Relaxed structures: I4/mmm Pt2Si(100) on Fddd TiSi2(111)

2 cells of Pt2Si(100) on 2 of TiSi2(111), with [001] along [01-1]; the film is strained by −0.1% and −3.9% in the plane and +2.7% along its normal. The learned potential PET-MAD placed the film on the substrate, for up to three pairs of terminations. DFT then relaxed up to 6 Å on each side of the interface, with the rest of the substrate held and the rest of the film rigid, and the same atoms of each slab alone.

The interface (24 Pt, 44 Si and 16 Ti atoms), relaxed in r2SCAN+rVV10:
84
Lattice="-3.557 4.729 0 -5.956 -4.729 0 0 0 40.32" pbc="T T F"
Si -7.118 -0.76 7.387
Si -2.362 -0.76 7.387
Si -5.821 -2.696 7.965
Si -4.622 2.034 7.965
Ti -4.694 -0.42 8.31
Ti -3.495 4.309 8.31
Ti -7.077 1.538 9.11
Ti -2.32 1.538 9.11
Si -7.031 -0.974 9.722
Si -2.275 -0.974 9.722
Si -5.867 -3.79 10.452
Si -4.668 0.939 10.452
Si -4.738 -1.561 10.724
Si -3.538 3.168 10.724
Si -7.139 0.414 11.698
Si -2.383 0.414 11.698
Ti -7.081 -2.147 12.008
Ti -5.882 2.582 12.008
Ti -4.715 -0.218 12.915
Ti -3.515 4.511 12.915
Si -4.694 -2.74 13.239
Si -3.495 1.989 13.239
Si -7.072 -0.826 14.168
Si -2.316 -0.826 14.168
Si -5.935 1.402 14.449
Si -1.179 1.402 14.449
Si -4.756 -1.414 15.378
Si -3.557 3.315 15.378
Ti -8.293 0.793 15.702
Ti -3.536 0.793 15.702
Ti -7.122 -2.024 16.631
Ti -5.919 2.716 16.634
Si -5.895 0.174 16.923
Si -1.143 0.2 16.972
Si -4.729 -2.598 17.901
Si -3.498 2.093 17.891
Si -8.358 -0.41 18.136
Si -3.593 -0.401 18.191
Si -5.948 1.492 18.948
Si -1.203 1.53 19.102
Ti -4.773 3.687 19.425
Ti -5.959 -0.987 19.513
Ti -8.328 0.9 20.265
Ti -3.538 0.899 20.377
Si -2.457 3.138 20.631
Si -3.734 -1.602 20.767
Si -6.024 1.096 21.283
Si -1.018 0.457 21.392
Pt -7.407 -0.437 22.658
Pt -5.646 -2.927 22.823
Pt -2.625 -0.63 22.785
Si -2.192 1.916 22.906
Pt -4.562 1.782 22.961
Si -5.038 -0.578 23.101
Si -8.401 0.599 24.832
Pt -1.28 0.637 24.911
Si -5.385 3.003 24.934
Pt -2.977 2.991 24.911
Pt -4.22 -1.777 24.957
Pt -6.032 0.599 24.988
Pt -5.698 -2.974 26.943
Pt -4.531 1.808 26.95
Si -2.133 1.793 26.94
Pt -7.531 -0.565 26.96
Si -5.128 -0.589 26.955
Pt -2.724 -0.584 26.953
Pt -4.261 -1.74 28.97
Si -8.389 0.602 28.983
Pt -5.984 0.578 28.97
Pt -1.283 0.625 28.97
Pt -3.006 2.943 28.97
Si -5.411 2.966 28.983
Pt -5.707 -2.956 30.964
Pt -7.516 -0.574 30.966
Pt -2.729 -0.592 30.964
Pt -4.538 1.791 30.966
Si -5.121 -0.584 31.095
Si -2.143 1.781 31.095
Pt -4.214 -1.814 32.987
Si -8.385 0.596 33.04
Pt -6.02 0.634 32.993
Pt -1.236 0.55 32.987
Si -5.407 2.96 33.04
Pt -3.042 2.998 32.993

The strained slab of I4/mmm Pt2Si(100) alone (24 Pt and 12 Si atoms), relaxed in r2SCAN+rVV10:
36
Lattice="-3.557 4.729 0 -5.956 -4.729 0 0 0 24" pbc="T T F"
Si -5.122 -0.617 6.844
Si -2.143 1.747 6.844
Pt -5.759 -2.906 6.993
Pt -7.462 -0.693 6.994
Pt -2.781 -0.541 6.993
Pt -4.484 1.672 6.994
Si -8.389 0.566 8.882
Si -5.411 2.931 8.882
Pt -4.244 -1.791 8.984
Pt -5.999 0.559 8.984
Pt -1.266 0.574 8.984
Pt -3.021 2.923 8.984
Pt -5.696 -2.997 10.982
Pt -7.526 -0.598 10.982
Si -5.122 -0.615 10.979
Pt -2.718 -0.633 10.982
Si -2.144 1.749 10.979
Pt -4.548 1.767 10.982
Pt -4.26 -1.773 13.001
Pt -5.983 0.545 13.001
Si -8.388 0.568 13.014
Pt -1.282 0.592 13.001
Si -5.41 2.933 13.014
Pt -3.005 2.909 13.001
Pt -5.706 -2.99 14.996
Pt -7.516 -0.607 14.997
Pt -2.729 -0.625 14.996
Pt -4.538 1.758 14.997
Si -5.12 -0.617 15.127
Si -2.142 1.747 15.127
Pt -4.214 -1.848 17.019
Pt -1.236 0.517 17.019
Pt -6.019 0.6 17.025
Pt -3.041 2.965 17.025
Si -8.384 0.562 17.072
Si -5.406 2.927 17.072
